Relaxed surfaces of SiTe5Nd4La2 (P-3m1)

Miller indices refer to the conventional cell with roughly a = 4.5 Å, c = 22.3 Å. A slab's termination, or an adsorbate's site, needn't be the most stable one. Unless it was free, the lattice is the bulk crystal's, which may come from another functional.

A (01-14) slab (6 La, 12 Nd, 3 Si and 15 Te atoms), relaxed in RPBE:
36
Lattice="4.5297 0 0 0 27.3985 0 0 0 22.3421" pbc="T T F"
Te 2.265 2.439 7.707
Te 2.265 6.968 7.717
Te 2.265 11.495 7.742
Te 2.265 16.045 7.829
Te 2.265 25.325 7.781
La 0 18.622 7.982
Si 2.265 20.634 8.052
Nd 0 0.194 8.19
Nd 0 4.695 8.184
Nd 0 9.234 8.189
Nd 0 13.773 8.196
La 0 22.757 8.17
Nd 2.265 2.438 11.106
Te 0 18.291 11.115
La 2.265 20.81 11.119
Te 0 0.121 11.228
Te 0 4.679 11.17
Nd 2.265 6.923 11.163
Te 0 9.206 11.171
Nd 2.265 11.488 11.18
Te 0 13.733 11.172
Nd 2.265 15.974 11.236
Si 0 22.905 11.171
La 2.265 25 11.223
Nd 0 4.639 14.146
Nd 0 9.178 14.153
Nd 0 13.717 14.158
Nd 0 18.218 14.152
La 0 23.054 14.172
Si 2.265 25.177 14.291
La 0 27.188 14.36
Te 2.265 2.367 14.513
Te 2.265 6.917 14.6
Te 2.265 11.444 14.625
Te 2.265 15.973 14.635
Te 2.265 20.485 14.561

A (01-14) slab with H added as an adsorbate (1 H, 12 La, 24 Nd, 6 Si and 30 Te atoms), relaxed in RPBE with the first 46 atoms held:
73
Lattice="9.0595 0 0 0 27.3985 0 0 0 22.3421" pbc="T T F"
Te 2.265 2.439 6.457
Te 6.795 2.439 6.457
Te 2.265 6.968 6.467
Te 6.795 6.968 6.467
Te 2.265 11.495 6.492
Te 6.795 11.495 6.492
Te 2.265 25.325 6.531
Te 6.795 25.325 6.531
Te 2.265 16.045 6.579
Te 6.795 16.045 6.579
La 0 18.622 6.732
La 4.53 18.622 6.732
Si 2.265 20.634 6.802
Si 6.795 20.634 6.802
Nd 0 0.194 6.94
Nd 4.53 0.194 6.94
Nd 0 4.695 6.934
Nd 4.53 4.695 6.934
Nd 0 9.234 6.939
Nd 4.53 9.234 6.939
Nd 0 13.773 6.946
Nd 4.53 13.773 6.946
La 0 22.757 6.92
La 4.53 22.757 6.92
Nd 2.265 2.438 9.856
Nd 6.795 2.438 9.856
Te 0 4.679 9.92
Te 4.53 4.679 9.92
Nd 2.265 6.923 9.913
Nd 6.795 6.923 9.913
Te 0 9.206 9.921
Te 4.53 9.206 9.921
Nd 2.265 11.488 9.93
Nd 6.795 11.488 9.93
Te 0 13.733 9.922
Te 4.53 13.733 9.922
Te 0 18.291 9.865
Te 4.53 18.291 9.865
La 2.265 20.81 9.869
La 6.795 20.81 9.869
Si 0 22.905 9.921
Si 4.53 22.905 9.921
Te 0 0.121 9.978
Te 4.53 0.121 9.978
Nd 2.265 15.974 9.986
Nd 6.795 15.974 9.986
La 6.804 25.006 9.939
La 2.27 25.009 9.979
Nd 4.524 4.642 12.904
Nd 9.036 4.652 12.905
Nd 4.519 9.199 12.91
Nd 9.052 9.193 12.911
Nd 4.52 13.725 12.914
Nd 9.052 13.727 12.916
Nd 4.524 18.216 12.904
Nd 9.044 18.21 12.903
La 4.481 23.013 12.915
La 0.002 23.063 12.9
Si 2.26 25.191 13.068
Si 6.728 25.184 13.071
La 0.007 27.211 13.094
La 4.465 27.273 13.097
Te 2.233 2.386 13.283
Te 6.785 2.373 13.281
Te 2.243 20.487 13.31
Te 6.784 20.492 13.308
Te 2.257 6.922 13.353
Te 6.781 6.927 13.352
Te 2.255 11.453 13.374
Te 6.788 11.453 13.376
Te 2.257 15.979 13.386
Te 6.784 15.977 13.386
H 8.093 25.12 13.935

A (01-14) slab with H added as an adsorbate (1 H, 12 La, 24 Nd, 6 Si and 30 Te atoms), relaxed in RPBE with the first 46 atoms held:
73
Lattice="9.0595 0 0 0 27.3985 0 0 0 22.3421" pbc="T T F"
Te 2.265 2.439 6.457
Te 6.795 2.439 6.457
Te 2.265 6.968 6.467
Te 6.795 6.968 6.467
Te 2.265 11.495 6.492
Te 6.795 11.495 6.492
Te 2.265 25.325 6.531
Te 6.795 25.325 6.531
Te 2.265 16.045 6.579
Te 6.795 16.045 6.579
La 0 18.622 6.732
La 4.53 18.622 6.732
Si 2.265 20.634 6.802
Si 6.795 20.634 6.802
Nd 0 0.194 6.94
Nd 4.53 0.194 6.94
Nd 0 4.695 6.934
Nd 4.53 4.695 6.934
Nd 0 9.234 6.939
Nd 4.53 9.234 6.939
Nd 0 13.773 6.946
Nd 4.53 13.773 6.946
La 0 22.757 6.92
La 4.53 22.757 6.92
Nd 2.265 2.438 9.856
Nd 6.795 2.438 9.856
Te 0 4.679 9.92
Te 4.53 4.679 9.92
Nd 2.265 6.923 9.913
Nd 6.795 6.923 9.913
Te 0 9.206 9.921
Te 4.53 9.206 9.921
Nd 2.265 11.488 9.93
Nd 6.795 11.488 9.93
Te 0 13.733 9.922
Te 4.53 13.733 9.922
Te 0 18.291 9.865
Te 4.53 18.291 9.865
La 2.265 20.81 9.869
La 6.795 20.81 9.869
Si 0 22.905 9.921
Si 4.53 22.905 9.921
Te 0 0.121 9.978
Te 4.53 0.121 9.978
Nd 2.265 15.974 9.986
Nd 6.795 15.974 9.986
La 2.265 25.007 9.977
La 6.794 25.007 9.977
Nd 0 4.649 12.904
Nd 4.53 4.643 12.903
Nd 0 9.196 12.91
Nd 4.53 9.184 12.911
Nd 0 13.68 12.909
Nd 4.53 13.727 12.918
Nd 0 18.246 12.92
La 0 23.093 12.925
La 4.53 23.088 12.932
Si 2.269 25.209 13.038
Si 6.79 25.209 13.038
La 0 27.216 13.112
La 4.53 27.219 13.113
Te 2.263 2.383 13.276
Te 6.797 2.383 13.276
Te 2.236 15.961 13.326
Te 6.823 15.961 13.326
Nd 4.53 18.291 13.268
Te 2.223 20.557 13.282
Te 6.837 20.557 13.282
Te 2.264 6.922 13.351
Te 6.796 6.921 13.351
Te 2.275 11.438 13.373
Te 6.784 11.438 13.373
H 4.53 18.044 15.338
